Relaxed structures from a DFT study of an adlayer of CH3CH(CH3)O on Si/Ti-terminated Ti5Si3(0001)

They can include metastable forms and reference structures, such as a clean host or a free molecule. Learned potentials proposed many of the starting structures, and made any amorphous part.

A slab (C3H7OSi36Ti54, net moment 1.6 μB), relaxed in rev-vdW-DF2 with the first 48 atoms held:
101
Lattice="12.894 0 0 -6.447 11.1665 0 0 0 27.5" pbc="T T F"
Si 6.447 0.807 6
Si 2.525 1.458 6
Si 10.369 1.458 6
Ti 0 1.858 6
Ti 4.838 2.793 6
Ti 8.056 2.793 6
Si 0 4.529 6
Si 3.922 5.18 6
Si 8.972 5.18 6
Ti 6.447 5.58 6
Ti -1.609 6.515 6
Ti 1.609 6.515 6
Si 6.447 8.251 6
Si -2.525 8.902 6
Si 2.525 8.902 6
Ti 0 9.303 6
Ti -4.838 10.237 6
Ti 4.838 10.237 6
Ti 4.298 0 7.276
Ti 8.596 0 7.276
Ti -2.149 3.722 7.276
Ti 2.149 3.722 7.276
Ti -4.298 7.444 7.276
Ti 4.298 7.444 7.276
Ti 1.609 0.929 8.552
Ti 11.285 0.929 8.552
Ti 6.447 1.864 8.552
Si 3.922 2.264 8.552
Si 8.972 2.264 8.552
Si 0 2.915 8.552
Ti 4.838 4.651 8.552
Ti 8.056 4.651 8.552
Ti 0 5.586 8.552
Si -2.525 5.987 8.552
Si 2.525 5.987 8.552
Si 6.447 6.637 8.552
Ti -1.609 8.373 8.552
Ti 1.609 8.373 8.552
Ti 6.447 9.308 8.552
Si -3.922 9.709 8.552
Si 3.922 9.709 8.552
Si 0 10.36 8.552
Ti 4.298 0 9.829
Ti 8.596 0 9.829
Ti -2.149 3.722 9.829
Ti 2.149 3.722 9.829
Ti -4.298 7.444 9.829
Ti 4.298 7.444 9.829
Si 6.447 0.759 11.123
Si 2.545 1.469 11.073
Si 10.347 1.469 11.075
Ti -0.001 1.823 11.084
Ti 4.861 2.807 11.085
Ti 8.033 2.808 11.082
Si 0.001 4.493 11.128
Si 3.88 5.204 11.123
Si 9.016 5.205 11.125
Ti 6.448 5.553 11.084
Ti -1.571 6.538 11.054
Ti 1.576 6.536 11.053
Si 6.446 8.227 11.074
Si -2.557 8.921 11.129
Si 2.557 8.92 11.117
Ti 0.001 9.263 11.054
Ti -4.87 10.255 11.083
Ti 4.867 10.255 11.084
Ti 4.244 0.028 12.532
Ti 8.65 0.022 12.532
Ti 2.145 3.66 12.532
Ti 10.751 3.66 12.531
Ti 4.346 7.48 12.533
Ti 8.544 7.479 12.532
Ti 1.619 0.934 13.469
Ti 11.275 0.93 13.469
Ti 6.447 1.897 13.476
Ti 4.865 4.635 13.477
Ti 8.026 4.633 13.475
Ti 0 5.647 13.507
Si -2.591 5.948 13.509
Si 2.589 5.95 13.516
Ti -1.556 8.342 13.506
Ti 1.528 8.327 13.473
Ti 6.443 9.298 13.469
Si 0 10.433 13.518
Si 3.958 2.285 13.722
Si 8.937 2.283 13.715
Si 0 2.888 13.686
Si 6.445 6.596 13.719
Si -3.944 9.721 13.683
Si 3.938 9.717 13.691
O -0.003 7.442 14.583
H 0.949 5.489 16.128
C 0.011 7.449 16.052
H -1.22 9.238 16.134
H -0.855 5.471 16.228
H -2.135 7.683 16.23
H 0.934 7.982 16.354
C 0.061 6.008 16.531
C -1.213 8.209 16.534
H 0.126 5.962 17.628
H -1.22 8.284 17.631

A slab (C3H7OSi36Ti54, net moment 1.6 μB), relaxed in rev-vdW-DF2 with the first 48 atoms held:
101
Lattice="12.894 0 0 -6.447 11.1665 0 0 0 27.5" pbc="T T F"
Si 6.447 0.807 6
Si 2.525 1.458 6
Si 10.369 1.458 6
Ti 0 1.858 6
Ti 4.838 2.793 6
Ti 8.056 2.793 6
Si 0 4.529 6
Si 3.922 5.18 6
Si 8.972 5.18 6
Ti 6.447 5.58 6
Ti -1.609 6.515 6
Ti 1.609 6.515 6
Si 6.447 8.251 6
Si -2.525 8.902 6
Si 2.525 8.902 6
Ti 0 9.303 6
Ti -4.838 10.237 6
Ti 4.838 10.237 6
Ti 4.298 0 7.276
Ti 8.596 0 7.276
Ti -2.149 3.722 7.276
Ti 2.149 3.722 7.276
Ti -4.298 7.444 7.276
Ti 4.298 7.444 7.276
Ti 1.609 0.929 8.552
Ti 11.285 0.929 8.552
Ti 6.447 1.864 8.552
Si 3.922 2.264 8.552
Si 8.972 2.264 8.552
Si 0 2.915 8.552
Ti 4.838 4.651 8.552
Ti 8.056 4.651 8.552
Ti 0 5.586 8.552
Si -2.525 5.987 8.552
Si 2.525 5.987 8.552
Si 6.447 6.637 8.552
Ti -1.609 8.373 8.552
Ti 1.609 8.373 8.552
Ti 6.447 9.308 8.552
Si -3.922 9.709 8.552
Si 3.922 9.709 8.552
Si 0 10.36 8.552
Ti 4.298 0 9.829
Ti 8.596 0 9.829
Ti -2.149 3.722 9.829
Ti 2.149 3.722 9.829
Ti -4.298 7.444 9.829
Ti 4.298 7.444 9.829
Si 6.447 0.759 11.123
Si 2.546 1.469 11.074
Si 10.348 1.47 11.074
Ti 0 1.823 11.084
Ti 4.861 2.808 11.084
Ti 8.033 2.806 11.083
Si 0 4.493 11.128
Si 3.877 5.206 11.125
Si 9.013 5.204 11.123
Ti 6.446 5.553 11.084
Ti -1.576 6.536 11.054
Ti 1.571 6.537 11.053
Si 6.448 8.227 11.074
Si -2.558 8.921 11.118
Si 2.556 8.92 11.128
Ti -0.001 9.263 11.054
Ti -4.868 10.255 11.083
Ti 4.868 10.255 11.084
Ti 4.245 0.024 12.533
Ti 8.651 0.026 12.532
Ti 2.144 3.658 12.532
Ti 10.75 3.661 12.532
Ti 4.351 7.48 12.532
Ti 8.549 7.478 12.533
Ti 1.621 0.93 13.469
Ti 11.276 0.934 13.468
Ti 6.449 1.896 13.476
Ti 4.868 4.633 13.476
Ti 8.029 4.634 13.476
Ti 0.001 5.646 13.508
Si -2.587 5.95 13.518
Si 2.592 5.948 13.505
Ti -1.527 8.326 13.472
Ti 1.558 8.342 13.507
Ti 6.452 9.298 13.469
Si 0.001 10.432 13.518
Si 3.959 2.283 13.719
Si 8.937 2.284 13.719
Si 0.001 2.887 13.686
Si 6.449 6.596 13.719
Si -3.935 9.716 13.687
Si 3.947 9.722 13.686
O 0.004 7.442 14.584
H -0.931 5.476 16.124
C -0.001 7.439 16.052
H 1.225 9.232 16.138
H 0.874 5.463 16.208
H 2.147 7.68 16.218
H -0.923 7.967 16.364
C -0.041 5.995 16.523
C 1.224 8.201 16.532
H -0.096 5.941 17.62
H 1.238 8.269 17.629

A slab (C3H7OSi36Ti54, net moment 0.9 μB), relaxed in rev-vdW-DF2 with the first 48 atoms held:
101
Lattice="12.894 0 0 -6.447 11.1665 0 0 0 27.5" pbc="T T F"
Si 6.447 0.807 6
Si 2.525 1.458 6
Si 10.369 1.458 6
Ti 0 1.858 6
Ti 4.838 2.793 6
Ti 8.056 2.793 6
Si 0 4.529 6
Si 3.922 5.18 6
Si 8.972 5.18 6
Ti 6.447 5.58 6
Ti -1.609 6.515 6
Ti 1.609 6.515 6
Si 6.447 8.251 6
Si -2.525 8.902 6
Si 2.525 8.902 6
Ti 0 9.303 6
Ti -4.838 10.237 6
Ti 4.838 10.237 6
Ti 4.298 0 7.276
Ti 8.596 0 7.276
Ti -2.149 3.722 7.276
Ti 2.149 3.722 7.276
Ti -4.298 7.444 7.276
Ti 4.298 7.444 7.276
Ti 1.609 0.929 8.552
Ti 11.285 0.929 8.552
Ti 6.447 1.864 8.552
Si 3.922 2.264 8.552
Si 8.972 2.264 8.552
Si 0 2.915 8.552
Ti 4.838 4.651 8.552
Ti 8.056 4.651 8.552
Ti 0 5.586 8.552
Si -2.525 5.987 8.552
Si 2.525 5.987 8.552
Si 6.447 6.637 8.552
Ti -1.609 8.373 8.552
Ti 1.609 8.373 8.552
Ti 6.447 9.308 8.552
Si -3.922 9.709 8.552
Si 3.922 9.709 8.552
Si 0 10.36 8.552
Ti 4.298 0 9.829
Ti 8.596 0 9.829
Ti -2.149 3.722 9.829
Ti 2.149 3.722 9.829
Ti -4.298 7.444 9.829
Ti 4.298 7.444 9.829
Si 6.447 0.77 11.117
Si 2.566 1.482 11.123
Si 10.327 1.482 11.123
Ti 0 1.832 11.085
Ti 4.872 2.812 11.054
Ti 8.022 2.812 11.053
Si 0 4.506 11.073
Si 3.889 5.199 11.129
Si 9.004 5.198 11.128
Ti 6.447 5.536 11.054
Ti -1.579 6.534 11.084
Ti 1.578 6.534 11.083
Si 6.447 8.2 11.125
Si -2.546 8.916 11.075
Si 2.545 8.915 11.075
Ti 0 9.269 11.084
Ti -4.862 10.251 11.082
Ti 4.862 10.251 11.084
Ti -2.097 3.756 12.532
Ti 2.097 3.755 12.532
Ti -4.241 7.471 12.531
Ti 4.242 7.473 12.531
Ti -2.141 11.11 12.532
Ti 2.143 11.109 12.533
Ti 1.582 0.913 13.476
Ti 11.312 0.915 13.477
Ti 6.447 1.959 13.473
Si 3.859 2.229 13.518
Si 9.035 2.229 13.517
Ti 4.891 4.623 13.506
Ti 8.004 4.623 13.508
Ti 0.001 5.576 13.469
Si 6.447 6.715 13.507
Ti -1.614 8.382 13.469
Ti 1.616 8.382 13.469
Ti 6.448 9.344 13.475
Si 0 2.874 13.722
Si -2.501 6.001 13.685
Si 2.503 6 13.682
Si -3.955 9.731 13.715
Si 3.957 9.732 13.718
Si 0 10.344 13.69
O 6.447 3.728 14.584
C 6.452 3.721 16.053
H 4.286 3.885 16.139
H 8.617 3.897 16.122
H 5.17 5.459 16.224
H 7.726 5.466 16.215
H 6.456 2.657 16.361
C 5.18 4.399 16.535
C 7.723 4.406 16.525
H 5.115 4.374 17.632
H 7.799 4.38 17.622

A slab (C6H14O2Si36Ti54, net moment 2.1 μB), relaxed in rev-vdW-DF2 with the first 48 atoms held:
112
Lattice="12.894 0 0 -6.447 11.1665 0 0 0 27.5" pbc="T T F"
Si 6.447 0.807 6
Si 2.525 1.458 6
Si 10.369 1.458 6
Ti 0 1.858 6
Ti 4.838 2.793 6
Ti 8.056 2.793 6
Si 0 4.529 6
Si 3.922 5.18 6
Si 8.972 5.18 6
Ti 6.447 5.58 6
Ti -1.609 6.515 6
Ti 1.609 6.515 6
Si 6.447 8.251 6
Si -2.525 8.902 6
Si 2.525 8.902 6
Ti 0 9.303 6
Ti -4.838 10.237 6
Ti 4.838 10.237 6
Ti 4.298 0 7.276
Ti 8.596 0 7.276
Ti -2.149 3.722 7.276
Ti 2.149 3.722 7.276
Ti -4.298 7.444 7.276
Ti 4.298 7.444 7.276
Ti 1.609 0.929 8.552
Ti 11.285 0.929 8.552
Ti 6.447 1.864 8.552
Si 3.922 2.264 8.552
Si 8.972 2.264 8.552
Si 0 2.915 8.552
Ti 4.838 4.651 8.552
Ti 8.056 4.651 8.552
Ti 0 5.586 8.552
Si -2.525 5.987 8.552
Si 2.525 5.987 8.552
Si 6.447 6.637 8.552
Ti -1.609 8.373 8.552
Ti 1.609 8.373 8.552
Ti 6.447 9.308 8.552
Si -3.922 9.709 8.552
Si 3.922 9.709 8.552
Si 0 10.36 8.552
Ti 4.298 0 9.829
Ti 8.596 0 9.829
Ti -2.149 3.722 9.829
Ti 2.149 3.722 9.829
Ti -4.298 7.444 9.829
Ti 4.298 7.444 9.829
Si 2.561 1.479 11.111
Si 10.333 1.477 11.11
Ti 0 1.831 11.092
Ti 4.871 2.813 11.053
Ti 8.027 2.812 11.052
Si -0.001 4.509 11.091
Ti 6.448 5.545 11.052
Ti -1.571 6.537 11.066
Ti 1.572 6.536 11.063
Si 6.446 8.211 11.111
Si -2.543 8.912 11.091
Si 2.54 8.911 11.082
Ti -0.001 9.262 11.064
Ti -4.861 10.251 11.091
Ti 4.859 10.25 11.093
Si 6.448 0.756 11.161
Si 3.877 5.207 11.161
Si 9.019 5.207 11.155
Ti -2.074 3.703 12.523
Ti 2.071 3.706 12.523
Ti -4.277 7.517 12.523
Ti 4.27 7.522 12.524
Ti -2.2 11.108 12.522
Ti 2.202 11.103 12.524
Ti 1.587 0.915 13.482
Ti 11.302 0.913 13.484
Ti 6.445 1.95 13.511
Si 3.863 2.231 13.519
Si 9.027 2.23 13.526
Ti 4.912 4.606 13.509
Ti 7.959 4.595 13.486
Ti -0.003 5.645 13.5
Si -2.611 5.936 13.541
Si 2.599 5.943 13.541
Si 6.445 6.702 13.526
Ti -1.556 8.339 13.498
Ti 1.522 8.323 13.469
Ti 6.443 9.333 13.483
Si 0.001 10.444 13.544
Si -0.001 2.873 13.758
Si -3.957 9.727 13.755
Si 3.951 9.725 13.768
O 6.444 3.72 14.633
O -0.01 7.437 14.591
C 6.451 3.719 16.097
H 0.986 5.513 16.146
C 0.044 7.469 16.054
H -1.187 9.256 16.144
H 7.371 1.752 16.167
H 5.237 5.518 16.186
H 5.568 1.749 16.262
H 4.308 3.973 16.268
H -0.811 5.493 16.294
H -2.095 7.705 16.296
H 0.975 8.009 16.323
H 7.377 4.242 16.407
C 6.487 2.275 16.573
C 5.233 4.488 16.583
C 0.11 6.038 16.565
C -1.165 8.236 16.565
H 6.548 2.228 17.67
H 5.225 4.553 17.681
H 0.203 6.02 17.661
H -1.134 8.327 17.661

A slab (C6H14O2Si36Ti54, net moment 2.6 μB), relaxed in rev-vdW-DF2 with the first 48 atoms held:
112
Lattice="12.894 0 0 -6.447 11.1665 0 0 0 27.5" pbc="T T F"
Si 6.447 0.807 6
Si 2.525 1.458 6
Si 10.369 1.458 6
Ti 0 1.858 6
Ti 4.838 2.793 6
Ti 8.056 2.793 6
Si 0 4.529 6
Si 3.922 5.18 6
Si 8.972 5.18 6
Ti 6.447 5.58 6
Ti -1.609 6.515 6
Ti 1.609 6.515 6
Si 6.447 8.251 6
Si -2.525 8.902 6
Si 2.525 8.902 6
Ti 0 9.303 6
Ti -4.838 10.237 6
Ti 4.838 10.237 6
Ti 4.298 0 7.276
Ti 8.596 0 7.276
Ti -2.149 3.722 7.276
Ti 2.149 3.722 7.276
Ti -4.298 7.444 7.276
Ti 4.298 7.444 7.276
Ti 1.609 0.929 8.552
Ti 11.285 0.929 8.552
Ti 6.447 1.864 8.552
Si 3.922 2.264 8.552
Si 8.972 2.264 8.552
Si 0 2.915 8.552
Ti 4.838 4.651 8.552
Ti 8.056 4.651 8.552
Ti 0 5.586 8.552
Si -2.525 5.987 8.552
Si 2.525 5.987 8.552
Si 6.447 6.637 8.552
Ti -1.609 8.373 8.552
Ti 1.609 8.373 8.552
Ti 6.447 9.308 8.552
Si -3.922 9.709 8.552
Si 3.922 9.709 8.552
Si 0 10.36 8.552
Ti 4.298 0 9.829
Ti 8.596 0 9.829
Ti -2.149 3.722 9.829
Ti 2.149 3.722 9.829
Ti -4.298 7.444 9.829
Ti 4.298 7.444 9.829
Si 6.446 0.788 11.082
Ti 0 1.824 11.054
Ti 4.872 2.813 11.065
Ti 8.019 2.813 11.063
Si 0 4.49 11.108
Si 3.904 5.189 11.092
Si 8.988 5.189 11.091
Ti 6.446 5.536 11.066
Ti -1.587 6.529 11.093
Ti 1.587 6.53 11.091
Si -2.56 8.924 11.111
Si 2.562 8.925 11.113
Ti 0.001 9.277 11.093
Ti -4.867 10.255 11.052
Ti 4.872 10.257 11.052
Si 2.57 1.483 11.154
Si 10.324 1.484 11.162
Si 6.448 8.198 11.161
Ti -2.171 3.798 12.523
Ti 2.17 3.794 12.523
Ti -4.243 7.386 12.523
Ti 4.246 7.386 12.522
Ti -2.07 11.152 12.524
Ti 2.066 11.154 12.524
Ti 1.513 0.875 13.488
Ti 11.36 0.886 13.511
Ti 6.444 1.96 13.469
Si 3.84 2.217 13.546
Si 9.047 2.222 13.541
Si 0 2.98 13.532
Ti 4.891 4.617 13.499
Ti 8.001 4.62 13.5
Ti 0 5.611 13.481
Si 6.448 6.727 13.539
Ti -1.586 8.364 13.483
Ti 1.582 8.362 13.481
Ti 6.445 9.398 13.507
Si -3.864 9.679 13.524
Si 3.861 9.677 13.514
Si -2.49 6.007 13.76
Si 2.49 6.006 13.754
Si -0.001 10.326 13.766
O 6.446 3.728 14.592
O 6.444 11.162 14.634
C 0.001 0.002 16.097
C 6.445 3.677 16.056
H 8.609 3.842 16.147
H 4.281 3.853 16.144
H 11.671 1.794 16.173
H 7.382 9.21 16.184
H 10.749 0.244 16.258
H 6.442 2.604 16.335
H 5.172 5.415 16.282
H 7.727 5.408 16.283
H 5.579 9.193 16.271
H 0.923 0.534 16.407
C 11.67 0.766 16.575
C 5.176 4.346 16.561
C 7.716 4.34 16.563
C 6.493 9.729 16.584
H 11.656 0.837 17.673
H 5.111 4.283 17.657
H 7.779 4.277 17.659
H 6.548 9.689 17.682

A slab (C6H14O2Si36Ti54, net moment 2.1 μB), relaxed in rev-vdW-DF2 with the first 48 atoms held:
112
Lattice="12.894 0 0 -6.447 11.1665 0 0 0 27.5" pbc="T T F"
Si 6.447 0.807 6
Si 2.525 1.458 6
Si 10.369 1.458 6
Ti 0 1.858 6
Ti 4.838 2.793 6
Ti 8.056 2.793 6
Si 0 4.529 6
Si 3.922 5.18 6
Si 8.972 5.18 6
Ti 6.447 5.58 6
Ti -1.609 6.515 6
Ti 1.609 6.515 6
Si 6.447 8.251 6
Si -2.525 8.902 6
Si 2.525 8.902 6
Ti 0 9.303 6
Ti -4.838 10.237 6
Ti 4.838 10.237 6
Ti 4.298 0 7.276
Ti 8.596 0 7.276
Ti -2.149 3.722 7.276
Ti 2.149 3.722 7.276
Ti -4.298 7.444 7.276
Ti 4.298 7.444 7.276
Ti 1.609 0.929 8.552
Ti 11.285 0.929 8.552
Ti 6.447 1.864 8.552
Si 3.922 2.264 8.552
Si 8.972 2.264 8.552
Si 0 2.915 8.552
Ti 4.838 4.651 8.552
Ti 8.056 4.651 8.552
Ti 0 5.586 8.552
Si -2.525 5.987 8.552
Si 2.525 5.987 8.552
Si 6.447 6.637 8.552
Ti -1.609 8.373 8.552
Ti 1.609 8.373 8.552
Ti 6.447 9.308 8.552
Si -3.922 9.709 8.552
Si 3.922 9.709 8.552
Si 0 10.36 8.552
Ti 4.298 0 9.829
Ti 8.596 0 9.829
Ti -2.149 3.722 9.829
Ti 2.149 3.722 9.829
Ti -4.298 7.444 9.829
Ti 4.298 7.444 9.829
Si 2.56 1.477 11.11
Si 10.335 1.477 11.109
Ti 0 1.832 11.093
Ti 4.868 2.811 11.053
Ti 8.027 2.809 11.053
Si 0 4.51 11.091
Ti 6.446 5.54 11.052
Ti -1.575 6.536 11.064
Ti 1.569 6.539 11.065
Si 6.448 8.207 11.114
Si -2.541 8.913 11.082
Si 2.541 8.913 11.091
Ti 0 9.263 11.064
Ti -4.861 10.249 11.092
Ti 4.862 10.25 11.092
Si 6.447 0.755 11.154
Si 3.874 5.207 11.162
Si 9.016 5.205 11.161
Ti -2.072 3.704 12.523
Ti 2.072 3.703 12.523
Ti -4.267 7.521 12.523
Ti 4.273 7.521 12.523
Ti -2.2 11.106 12.524
Ti 2.203 11.111 12.523
Ti 1.59 0.913 13.482
Ti 11.305 0.918 13.484
Ti 6.448 1.974 13.488
Si 3.868 2.229 13.527
Si 9.027 2.232 13.53
Ti 4.916 4.607 13.507
Ti 7.982 4.608 13.51
Ti 0 5.648 13.501
Si -2.597 5.943 13.544
Si 2.603 5.941 13.535
Si 6.45 6.706 13.514
Ti -1.52 8.325 13.467
Ti 1.556 8.347 13.5
Ti 6.452 9.336 13.482
Si 0.001 10.454 13.545
Si 0.001 2.874 13.76
Si -3.949 9.726 13.763
Si 3.958 9.73 13.758
O 6.447 3.727 14.633
O 0.01 7.442 14.592
C 6.449 3.72 16.097
H -0.965 5.5 16.137
C -0.036 7.463 16.056
H 4.285 3.886 16.18
H 8.612 3.89 16.175
H 1.187 9.257 16.154
H 0.833 5.492 16.275
H 5.169 5.458 16.268
H 7.727 5.461 16.264
H 2.103 7.709 16.283
H -0.968 7.996 16.335
H 6.451 2.656 16.406
C 5.177 4.399 16.581
C 7.72 4.402 16.577
C -0.09 6.028 16.555
C 1.172 8.232 16.565
H 5.113 4.37 17.679
H 7.787 4.374 17.675
H -0.177 6 17.652
H 1.149 8.313 17.662

A slab (C6H14O2Si36Ti54, net moment 2.1 μB), relaxed in rev-vdW-DF2 with the first 48 atoms held:
112
Lattice="12.894 0 0 -6.447 11.1665 0 0 0 27.5" pbc="T T F"
Si 6.447 0.807 6
Si 2.525 1.458 6
Si 10.369 1.458 6
Ti 0 1.858 6
Ti 4.838 2.793 6
Ti 8.056 2.793 6
Si 0 4.529 6
Si 3.922 5.18 6
Si 8.972 5.18 6
Ti 6.447 5.58 6
Ti -1.609 6.515 6
Ti 1.609 6.515 6
Si 6.447 8.251 6
Si -2.525 8.902 6
Si 2.525 8.902 6
Ti 0 9.303 6
Ti -4.838 10.237 6
Ti 4.838 10.237 6
Ti 4.298 0 7.276
Ti 8.596 0 7.276
Ti -2.149 3.722 7.276
Ti 2.149 3.722 7.276
Ti -4.298 7.444 7.276
Ti 4.298 7.444 7.276
Ti 1.609 0.929 8.552
Ti 11.285 0.929 8.552
Ti 6.447 1.864 8.552
Si 3.922 2.264 8.552
Si 8.972 2.264 8.552
Si 0 2.915 8.552
Ti 4.838 4.651 8.552
Ti 8.056 4.651 8.552
Ti 0 5.586 8.552
Si -2.525 5.987 8.552
Si 2.525 5.987 8.552
Si 6.447 6.637 8.552
Ti -1.609 8.373 8.552
Ti 1.609 8.373 8.552
Ti 6.447 9.308 8.552
Si -3.922 9.709 8.552
Si 3.922 9.709 8.552
Si 0 10.36 8.552
Ti 4.298 0 9.829
Ti 8.596 0 9.829
Ti -2.149 3.722 9.829
Ti 2.149 3.722 9.829
Ti -4.298 7.444 9.829
Ti 4.298 7.444 9.829
Si 2.562 1.481 11.114
Si 10.334 1.479 11.111
Ti 0.001 1.832 11.093
Ti 4.872 2.813 11.052
Ti 8.026 2.811 11.052
Si -0.001 4.51 11.082
Ti 6.447 5.546 11.054
Ti -1.575 6.535 11.064
Ti 1.572 6.536 11.063
Si 6.447 8.213 11.108
Si -2.543 8.911 11.091
Si 2.541 8.911 11.091
Ti -0.001 9.258 11.066
Ti -4.86 10.252 11.091
Ti 4.86 10.252 11.093
Si 6.448 0.753 11.162
Si 3.877 5.206 11.162
Si 9.016 5.205 11.154
Ti -2.07 3.707 12.524
Ti 2.066 3.709 12.524
Ti -4.277 7.516 12.523
Ti 4.276 7.52 12.524
Ti -2.201 11.107 12.523
Ti 2.204 11.109 12.524
Ti 1.584 0.918 13.482
Ti 11.307 0.92 13.484
Ti 6.446 1.954 13.508
Si 3.861 2.232 13.515
Si 9.03 2.235 13.525
Ti 4.913 4.608 13.51
Ti 7.961 4.597 13.488
Ti -0.004 5.683 13.47
Si -2.606 5.939 13.546
Si 2.6 5.944 13.541
Si 6.447 6.701 13.532
Ti -1.557 8.339 13.498
Ti 1.555 8.341 13.5
Ti 6.447 9.332 13.482
Si 0.001 10.449 13.539
Si -0.001 2.881 13.766
Si -3.957 9.728 13.755
Si 3.958 9.729 13.76
O 6.443 3.719 14.633
O -0.002 7.452 14.592
C 6.453 3.727 16.097
C -0.002 7.389 16.055
H 2.163 7.549 16.147
H -2.166 7.566 16.148
H 7.392 1.771 16.182
H 5.223 5.515 16.175
H 5.589 1.749 16.273
H 4.306 3.963 16.27
H -0.006 6.313 16.325
H -1.273 9.125 16.297
H 1.283 9.116 16.295
H 7.374 4.261 16.403
C 6.502 2.287 16.583
C 5.227 4.488 16.579
C 1.27 8.045 16.567
C -1.27 8.054 16.567
H 6.561 2.249 17.681
H 5.221 4.562 17.677
H -1.333 7.982 17.663
H 1.333 7.974 17.663

A slab (C9H21O3Si36Ti54, net moment 1.3 μB), relaxed in rev-vdW-DF2 with the first 48 atoms held:
123
Lattice="12.894 0 0 -6.447 11.1665 0 0 0 27.5" pbc="T T F"
Si 6.447 0.807 6
Si 2.525 1.458 6
Si 10.369 1.458 6
Ti 0 1.858 6
Ti 4.838 2.793 6
Ti 8.056 2.793 6
Si 0 4.529 6
Si 3.922 5.18 6
Si 8.972 5.18 6
Ti 6.447 5.58 6
Ti -1.609 6.515 6
Ti 1.609 6.515 6
Si 6.447 8.251 6
Si -2.525 8.902 6
Si 2.525 8.902 6
Ti 0 9.303 6
Ti -4.838 10.237 6
Ti 4.838 10.237 6
Ti 4.298 0 7.276
Ti 8.596 0 7.276
Ti -2.149 3.722 7.276
Ti 2.149 3.722 7.276
Ti -4.298 7.444 7.276
Ti 4.298 7.444 7.276
Ti 1.609 0.929 8.552
Ti 11.285 0.929 8.552
Ti 6.447 1.864 8.552
Si 3.922 2.264 8.552
Si 8.972 2.264 8.552
Si 0 2.915 8.552
Ti 4.838 4.651 8.552
Ti 8.056 4.651 8.552
Ti 0 5.586 8.552
Si -2.525 5.987 8.552
Si 2.525 5.987 8.552
Si 6.447 6.637 8.552
Ti -1.609 8.373 8.552
Ti 1.609 8.373 8.552
Ti 6.447 9.308 8.552
Si -3.922 9.709 8.552
Si 3.922 9.709 8.552
Si 0 10.36 8.552
Ti 4.298 0 9.829
Ti 8.596 0 9.829
Ti -2.149 3.722 9.829
Ti 2.149 3.722 9.829
Ti -4.298 7.444 9.829
Ti 4.298 7.444 9.829
Si 6.446 0.766 11.128
Si 2.556 1.476 11.123
Si 10.338 1.477 11.128
Ti 0 1.828 11.072
Ti 4.865 2.807 11.072
Ti 8.027 2.807 11.07
Si 0 4.493 11.123
Si 3.889 5.197 11.128
Si 9.003 5.197 11.128
Ti 6.446 5.545 11.07
Ti -1.582 6.531 11.072
Ti 1.582 6.532 11.07
Si 6.447 8.211 11.132
Si -2.557 8.921 11.128
Si 2.56 8.923 11.131
Ti 0.001 9.267 11.07
Ti -4.866 10.253 11.07
Ti 4.869 10.255 11.07
Ti 4.293 0.002 12.509
Ti 8.597 0.004 12.509
Ti -2.147 3.724 12.509
Ti 2.147 3.72 12.51
Ti -4.293 7.443 12.509
Ti 4.297 7.441 12.509
Ti 1.518 0.88 13.49
Ti 11.355 0.892 13.508
Ti 6.444 1.97 13.49
Ti 4.905 4.61 13.508
Ti 7.989 4.613 13.509
Ti 0 5.691 13.49
Ti -1.539 8.337 13.508
Ti 1.539 8.337 13.507
Ti 6.447 9.389 13.508
Si 3.856 2.226 13.585
Si 9.033 2.23 13.58
Si 0.001 2.992 13.586
Si -2.583 5.95 13.585
Si 2.584 5.948 13.58
Si 6.449 6.713 13.57
Si -3.861 9.674 13.58
Si 3.858 9.671 13.569
Si -0.001 10.443 13.57
O 6.447 3.732 14.635
O 0.001 7.457 14.634
O 6.439 11.163 14.635
C 0.018 0.008 16.095
C 6.453 3.705 16.094
C 0.001 7.415 16.093
H 11.68 1.793 16.189
H 4.29 3.88 16.192
H 8.617 3.873 16.173
H -2.161 7.582 16.184
H 2.164 7.584 16.183
H 7.405 9.218 16.177
H 10.769 0.241 16.301
H 5.179 5.444 16.302
H 7.734 5.44 16.29
H -1.279 9.148 16.313
H 1.279 9.149 16.312
H 5.606 9.197 16.294
H 0.943 0.543 16.391
H 6.452 2.637 16.391
H 0.002 6.343 16.379
C 11.694 0.767 16.597
C 5.186 4.38 16.598
C 7.727 4.376 16.587
C -1.269 8.082 16.599
C 1.272 8.083 16.599
C 6.522 9.737 16.591
H 11.707 0.842 17.695
H 5.13 4.332 17.697
H 7.793 4.329 17.685
H -1.33 8.022 17.697
H 1.332 8.024 17.696
H 6.596 9.706 17.688
